Relaxed crystal structures

Cu8Si (I4/mmm), relaxed in r2SCAN+rVV10:
{"group": "I4/mmm", "cell": {"a": 7.515, "c": 3.627}, "sites": [["Cu", "8h", 0.3348, 0.3348, 0], ["Cu", "8i", 0.3321, 0, 0], ["Si", "2a", 0, 0, 0]]}

Cu8Si (Cmcm), relaxed in r2SCAN+rVV10:
{"group": "Cmcm", "cell": {"a": 7.574, "b": 13.094, "c": 4.123}, "sites": [["Si", "4c", 0, 0.7785, 0.25], ["Cu", "4c", 0, 0.1109, 0.25], ["Cu", "4c", 0, 0.4457, 0.25], ["Cu", "8g", 0.3358, 0.1112, 0.25], ["Cu", "8g", 0.3333, 0.4438, 0.25], ["Cu", "8g", 0.3341, 0.7769, 0.25]]}

Cu (P63/mmc), relaxed in r2SCAN+rVV10:
{"group": "P6_3/mmc", "cell": {"a": 2.516, "c": 4.122}, "sites": [["Cu", "2c", "1/3", "2/3", 0.25]]}

Cu5Ge (R32), relaxed in r2SCAN+rVV10:
{"group": "R32", "cell": {"a": 4.441, "c": 12.496}, "sites": [["Cu", "6c", 0, 0, 0.1667], ["Cu", "9d", 0.332, 0, 0], ["Ge", "3b", 0, 0, 0.5]]}

Cu7Si (Fm-3m), relaxed in r2SCAN+rVV10:
{"group": "Fm-3m", "cell": {"a": 7.14}, "sites": [["Cu", "4a", 0, 0, 0], ["Cu", "24d", 0, 0.25, 0.25], ["Si", "4b", 0.5, 0.5, 0.5]]}

Cu7Si (P-6m2), relaxed in r2SCAN+rVV10:
{"group": "P-6m2", "cell": {"a": 5.041, "c": 4.13}, "sites": [["Si", "1a", 0, 0, 0], ["Cu", "3j", 0.5, 0.5, 0], ["Cu", "1f", "2/3", "1/3", 0.5], ["Cu", "3k", 0.1656, 0.8344, 0.5]]}
